Relaxed point defects in CdSiP2 (I-42d)

Each is one defect in a periodic cell, named by the atoms that it adds and removes. Nearby atoms may have rearranged, and its site needn't be the most stable one. Unless it was free, the lattice is the bulk crystal's, which may come from another functional.

Ag in place of one Cd atom (AgCd23P48Si24, charge -1), relaxed in r2SCAN+rVV10:
96
Lattice="-8.5184 -8.5184 -5.2217 -8.5184 8.5184 5.2217 -5.6789 5.6789 -10.4435" pbc="T T T"
P -12.543 -1.462 -14.413
Cd -14.181 -0.036 -13.092
P -12.784 1.679 -11.761
P -12.768 -3.992 -11.749
P -18.453 1.686 -11.746
Cd -11.358 -0.002 -10.457
Si -14.197 2.838 -10.452
Cd -11.359 -5.674 -10.44
Si -8.508 2.856 -10.425
Cd -17.053 5.676 -10.444
Ag -5.681 5.676 -10.442
P -7.337 4.299 -9.188
P -9.666 -4.258 -9.139
P -13.046 -1.418 -9.142
P -15.356 1.423 -9.14
P -9.677 1.417 -9.144
P -18.734 4.254 -9.139
P -13.044 4.26 -9.142
P -15.358 7.098 -9.144
P -9.667 7.105 -9.143
Cd -5.69 2.88 -7.87
Si -19.891 5.701 -7.855
Si -8.504 5.662 -7.859
Cd -11.356 -2.841 -7.839
Si -14.197 0.004 -7.835
Si -8.519 0.005 -7.832
Cd -17.047 2.847 -7.836
Cd -11.352 2.844 -7.833
Si -14.198 5.684 -7.835
Cd -17.038 8.53 -7.827
Cd -11.351 8.524 -7.842
P -9.895 -6.862 -6.477
P -15.613 -1.153 -6.525
P -9.936 -1.157 -6.523
P -12.778 1.16 -6.528
P -7.087 1.164 -6.543
P -15.614 4.526 -6.527
P -9.935 4.531 -6.53
P -18.455 6.834 -6.538
P -12.78 6.842 -6.531
P -7.104 6.831 -6.535
P -15.62 10.209 -6.525
Si -11.343 -5.689 -5.247
Cd -8.519 -2.854 -5.221
Si -11.362 -0.003 -5.22
Si -5.678 0.005 -5.224
Cd -14.207 2.836 -5.214
Cd -8.517 2.839 -5.236
Si -17.039 5.684 -5.225
Si -11.36 5.681 -5.227
Si -5.679 5.679 -5.234
Cd -14.201 8.53 -5.221
Cd -8.517 8.512 -5.233
Si -11.377 11.37 -5.246
P -10.208 -4.266 -3.916
P -12.521 -1.409 -3.905
P -6.832 -1.421 -3.922
P -15.89 1.426 -3.911
P -10.205 1.424 -3.92
P -4.518 1.412 -3.908
P -12.515 4.263 -3.918
P -6.833 4.26 -3.922
P -15.882 7.1 -3.914
P -10.207 7.1 -3.916
P -12.511 9.944 -3.918
Si -11.359 -2.842 -2.617
Si -5.674 -2.838 -2.607
Cd -14.237 -0.014 -2.575
Cd -8.517 0 -2.615
Cd -2.802 0.018 -2.576
Si -17.057 2.829 -2.587
Si -11.363 2.84 -2.61
Si -5.674 2.842 -2.615
Cd -14.203 5.677 -2.6
Cd -8.516 5.682 -2.612
Si -11.36 8.525 -2.612
P -9.941 -1.682 -1.309
P -4.251 -1.685 -1.31
P -12.782 1.687 -1.308
P -7.095 1.684 -1.307
P -15.612 3.988 -1.306
P -9.939 3.997 -1.31
P -4.263 4.001 -1.307
P -12.774 7.365 -1.303
P -9.937 9.673 -1.304
Cd -5.666 -0.002 -0.003
Si -14.208 2.823 0.019
Si -8.518 2.84 -0.003
Cd -11.355 5.682 0.01
Cd -5.682 5.677 0.01
Si -8.518 8.519 0.006
P -13.046 4.262 1.302
P -7.373 4.26 1.309
P -9.669 7.096 1.307
Si -8.501 5.695 2.634
P -7.143 6.864 3.963

Ag in place of one Cd atom (AgCd23P48Si24, atomic moments summing to 0.6 μB), relaxed in r2SCAN+rVV10:
96
Lattice="-8.5184 -8.5184 -5.2217 -8.5184 8.5184 5.2217 -5.6789 5.6789 -10.4435" pbc="T T T"
P -12.525 -1.446 -14.445
Cd -14.183 -0.035 -13.092
P -12.771 -3.994 -11.759
P -12.779 1.672 -11.768
P -18.453 1.682 -11.748
Si -14.192 -2.839 -10.454
Si -14.196 2.83 -10.453
Si -8.526 2.831 -10.451
Cd -11.358 0.001 -10.448
Si -19.866 2.831 -10.434
Ag -5.678 5.678 -10.44
P -7.346 4.284 -9.222
P -9.682 -4.274 -9.128
P -13.043 -1.418 -9.141
P -15.353 1.415 -9.144
P -9.679 1.422 -9.132
P -18.708 4.249 -9.133
P -13.043 4.252 -9.143
P -15.347 7.099 -9.139
P -9.682 7.106 -9.139
Cd -5.685 2.877 -7.871
Si -19.885 5.681 -7.865
Si -8.503 5.676 -7.869
Cd -11.354 -2.83 -7.835
Si -14.198 0 -7.832
Si -8.52 0.004 -7.826
Cd -17.028 2.832 -7.825
Cd -11.362 2.84 -7.827
Si -14.196 5.675 -7.833
Cd -17.034 8.512 -7.832
Cd -11.36 8.517 -7.825
P -15.613 -1.155 -6.519
P -9.939 -1.152 -6.515
P -12.782 1.156 -6.524
P -7.082 1.167 -6.545
P -15.613 4.519 -6.52
P -9.92 4.52 -6.544
P -18.466 6.831 -6.539
P -12.776 6.827 -6.526
P -7.096 6.829 -6.544
P -15.62 10.19 -6.521
P -9.906 -6.846 -6.439
Si -11.363 -5.669 -5.213
Cd -8.519 -2.84 -5.215
Si -17.034 -0.001 -5.21
Si -11.366 0.004 -5.212
Si -5.666 0.007 -5.224
Cd -14.2 2.835 -5.208
Cd -8.512 2.836 -5.23
Cd -2.845 2.839 -5.229
Si -17.048 5.667 -5.222
Si -11.342 5.677 -5.232
Cd -14.194 8.511 -5.213
Cd -8.512 8.508 -5.233
P -10.205 -4.255 -3.906
P -12.526 -1.413 -3.899
P -6.833 -1.409 -3.92
P -15.886 1.422 -3.899
P -10.197 1.422 -3.918
P -4.506 1.415 -3.898
P -12.498 4.258 -3.925
P -6.828 4.259 -3.924
P -15.896 7.096 -3.917
P -10.194 7.096 -3.919
P -12.507 9.933 -3.907
Si -11.358 -2.835 -2.604
Si -5.679 -2.837 -2.62
Cd -14.23 -0.009 -2.572
Cd -8.513 0.011 -2.602
Cd -2.8 0.015 -2.567
Si -17.041 2.833 -2.577
Si -11.345 2.843 -2.61
Si -5.671 2.845 -2.61
Cd -14.188 5.685 -2.627
Cd -8.508 5.68 -2.611
Si -11.349 8.513 -2.607
P -9.934 -1.682 -1.307
P -4.259 -1.686 -1.316
P -12.766 1.684 -1.313
P -7.09 1.697 -1.295
P -15.605 4.01 -1.311
P -9.93 4.002 -1.302
P -4.254 4.005 -1.309
P -12.769 7.357 -1.302
P -9.933 9.67 -1.3
Cd -11.356 0 0.001
Cd -5.677 -0.005 -0.004
Si -14.186 2.844 -0.014
Si -8.512 2.852 0.011
Cd -11.347 5.68 0.012
Cd -5.679 5.678 0.006
P -13.04 4.255 1.308
P -7.362 4.273 1.329
P -9.669 7.1 1.322
Si -8.516 5.693 2.651
P -7.122 6.852 4.001
